Relaxed structures from a DFT study of these cases:
- MoO2Cl2 adsorbed on a full inhibitor layer of (dimethylamino)trimethylsilane (bound by SiMe3(NMe2) → SiC3H9* + C2H6N*; 0.7 per nm²) on dried amorphous SiO2, with strained, exposed Si and 1.4 free OH per nm²
- the reaction MoO2Cl2 → MoO2Cl2* (in which the surface's O-Si bond parts) at a full inhibitor layer of (dimethylamino)trimethylsilane (bound by SiMe3(NMe2) → SiC3H9* + C2H6N*; 0.7 per nm²) on dried amorphous SiO2, with strained, exposed Si and 1.4 free OH per nm²
- the reaction [C2H6N]* + MoO2Cl2 → Cl* + [C2H6N]MoO2Cl at a full inhibitor layer of (dimethylamino)trimethylsilane (bound by SiMe3(NMe2) → SiC3H9* + C2H6N*; 0.7 per nm²) on dried amorphous SiO2, with strained, exposed Si and 1.4 free OH per nm²

They can include metastable forms and reference structures, such as a clean host or a free molecule. Learned potentials proposed many of the starting structures, and made any amorphous part.

A slab (C5Cl2H23MoNO60Si30), relaxed in r2SCAN+rVV10 with the first 34 atoms held:
122
Lattice="12.0481 0 0 -0.1842 12.0409 0 0 0 27.5" pbc="T T F"
H 6.495 8.504 6
H 1.397 2.37 6.221
H 5.891 4.253 6.189
H 11.44 11.547 6.235
O 0.269 11.591 6.618
O 0.771 2.226 6.933
O 8.161 3.645 7.092
H 10.633 4.226 7.212
Si 6.606 3.958 7.436
Si 6.571 8.685 7.449
Si 0.771 0.764 7.654
O 7.192 10.182 7.743
H 2.94 4.14 7.884
Si 9.444 3.98 8.027
O 5.941 2.668 8.148
O 7.549 7.546 8.092
O 5.076 8.57 8.086
O 2.237 0.405 8.21
O 6.488 5.182 8.481
O 9.145 0.083 8.704
O 11.695 0.874 8.784
O 9.067 5.368 8.81
O 3.884 10.753 8.875
O 9.703 2.679 8.951
Si 7.654 6.183 8.968
Si 7.948 10.878 9
Si 3.326 0.06 9.347
Si 10.2 1.178 9.301
Si 4.285 9.267 9.312
O 8.806 9.659 9.647
O 2.968 8.441 9.835
O 6.863 11.426 10.101
O 5.329 9.28 10.562
O 2.308 11.819 10.685
Si 3.092 4.31 9.327
O 3.176 5.901 9.493
Si 5.372 2.482 9.628
O 4.476 1.148 9.66
O 4.43 3.719 10.021
O 1.862 3.625 10.115
O 6.696 2.554 10.534
O 7.348 6.393 10.549
Si 2.873 7.03 10.575
O 10.434 1.147 10.894
O 1.386 6.757 11.163
Si 9.08 9.461 11.26
O 11.791 3.376 11.461
Si 1.353 3.349 11.626
O 10.537 10.042 11.592
O 9.128 3.245 11.7
O 4.061 7.127 11.685
Si 7.093 11.578 11.722
Si 7.715 2.442 11.75
O 8.96 7.941 11.798
O 8.133 0.89 11.909
Si 10.547 2.446 11.855
Si 7.671 6.971 12.025
Si 5.002 8.437 11.971
Si 1.938 0.298 12.105
O 7.983 10.3 12.118
O 1.946 1.933 12.165
O 0.236 11.855 12.28
O 6.401 7.857 12.547
O 1.768 4.614 12.59
Si 1.137 6.127 12.638
Si 11.313 10.709 12.837
O 5.878 11.764 12.797
O 4.218 9.384 13.024
O 6.932 2.881 13.072
O 7.982 5.826 13.138
O 11.653 6.057 13.168
O 2.616 11.558 13.212
O 10.84 1.992 13.375
O 0.11 9.505 13.506
O 1.83 7.254 13.602
O 10.261 11.453 13.852
Si 3.369 10.375 14.009
H 3.43 4.323 14.31
Si 10.227 0.926 14.413
Si 1.044 8.486 14.353
Si 7.435 2.417 14.541
Si 5.834 11.886 14.457
H 5.127 4.776 14.613
O 8.706 1.411 14.655
Si 8.257 5.448 14.712
Si 11.375 6.172 14.785
O 2.288 9.45 14.853
O 4.43 11.201 14.928
O 6.205 1.41 14.992
C 4.114 4.769 15.029
O 9.794 5.902 15.044
H 8.847 8.71 14.962
O 7.902 3.883 15.133
O 7.03 11.001 15.051
O 2.407 1.879 15.206
H 3.815 5.809 15.203
O -0.058 7.646 15.266
O 0.216 4.991 15.435
O 7.253 6.271 15.681
H 7.368 7.223 15.741
H 5.596 8.435 15.876
H 9.784 9.821 15.935
C 8.922 9.151 15.963
Cl 11.186 1.041 16.195
N 4.087 4.029 16.28
H 0.212 4.727 16.36
Si 7.383 10.108 16.397
Mo 2.991 2.521 16.66
H 9.154 8.357 16.677
C 5.931 8.987 16.759
H 6.059 4.398 16.918
H 5.084 9.586 17.1
C 5.035 4.493 17.284
O 3.903 1.393 17.54
H 4.85 5.551 17.493
H 6.163 8.263 17.544
H 8.487 11.955 17.609
C 7.671 11.261 17.824
Cl 1.288 3.303 18.016
H 6.771 11.847 18.032
H 4.923 3.927 18.208
H 7.93 10.714 18.734

A slab (C3ClH17O58Si30), relaxed in r2SCAN+rVV10 with the first 34 atoms held:
109
Lattice="12.0481 0 0 -0.1842 12.0409 0 0 0 27.5" pbc="T T F"
H 6.495 8.504 6
H 1.397 2.37 6.221
H 5.891 4.253 6.189
H 11.44 11.547 6.235
O 0.269 11.591 6.618
O 0.771 2.226 6.933
O 8.161 3.645 7.092
H 10.633 4.226 7.212
Si 6.606 3.958 7.436
Si 6.571 8.685 7.449
Si 0.771 0.764 7.654
O 7.192 10.182 7.743
H 2.94 4.14 7.884
Si 9.444 3.98 8.027
O 5.941 2.668 8.148
O 7.549 7.546 8.092
O 5.076 8.57 8.086
O 2.237 0.405 8.21
O 6.488 5.182 8.481
O 9.145 0.083 8.704
O 11.695 0.874 8.784
O 9.067 5.368 8.81
O 3.884 10.753 8.875
O 9.703 2.679 8.951
Si 7.654 6.183 8.968
Si 7.948 10.878 9
Si 3.326 0.06 9.347
Si 10.2 1.178 9.301
Si 4.285 9.267 9.312
O 8.806 9.659 9.647
O 2.968 8.441 9.835
O 6.863 11.426 10.101
O 5.329 9.28 10.562
O 2.308 11.819 10.685
Si 3.094 4.313 9.328
O 3.162 5.904 9.497
Si 5.372 2.484 9.629
O 4.47 1.152 9.662
O 4.437 3.727 10.016
O 1.875 3.617 10.126
O 6.692 2.547 10.54
O 7.34 6.399 10.545
Si 2.867 7.033 10.584
O 10.44 1.152 10.893
O 1.388 6.751 11.188
Si 9.076 9.457 11.26
O 11.793 3.388 11.452
Si 1.356 3.357 11.634
O 10.531 10.042 11.6
O 9.123 3.25 11.689
O 4.06 7.133 11.687
Si 7.096 11.579 11.72
Si 7.714 2.438 11.754
Si 10.546 2.462 11.839
O 8.956 7.938 11.797
O 8.144 0.887 11.907
Si 7.662 6.97 12.024
Si 5 8.442 11.971
Si 1.935 0.299 12.101
O 7.983 10.299 12.118
O 1.931 1.934 12.19
O 0.235 11.851 12.271
O 6.399 7.869 12.55
O 1.764 4.605 12.616
Si 1.145 6.123 12.669
Si 11.317 10.705 12.838
O 5.881 11.767 12.793
O 4.208 9.401 13.011
O 6.943 2.863 13.083
O 7.962 5.821 13.128
O 11.665 6.038 13.216
O 2.612 11.59 13.234
O 10.842 2.014 13.363
O 0.121 9.507 13.502
O 1.838 7.261 13.617
O 10.285 11.463 13.867
Si 3.372 10.386 14.008
Si 10.244 0.939 14.403
Si 1.052 8.492 14.361
Si 5.853 11.878 14.454
Si 7.452 2.409 14.554
O 8.726 1.397 14.674
Si 8.227 5.441 14.707
Si 11.349 6.202 14.829
H 8.842 8.688 14.853
O 2.29 9.47 14.854
O 4.44 11.205 14.927
O 6.232 1.39 15.005
O 9.764 5.911 15.022
O 7.045 10.98 15.031
O 7.948 3.863 15.129
O -0.058 7.669 15.273
H 7.109 7.172 15.597
H 11.903 4.218 15.725
O 0.146 5.132 15.705
O 7.195 6.22 15.672
H 5.55 8.475 15.813
C 8.932 9.084 15.87
H 9.813 9.729 15.876
Cl 11.281 1.129 16.147
Si 7.417 10.051 16.349
H 9.131 8.25 16.547
C 5.948 8.956 16.713
H 5.133 9.556 17.122
H 6.18 8.174 17.44
H 8.591 11.844 17.583
C 7.759 11.168 17.794
H 6.884 11.776 18.034
H 8.018 10.592 18.687
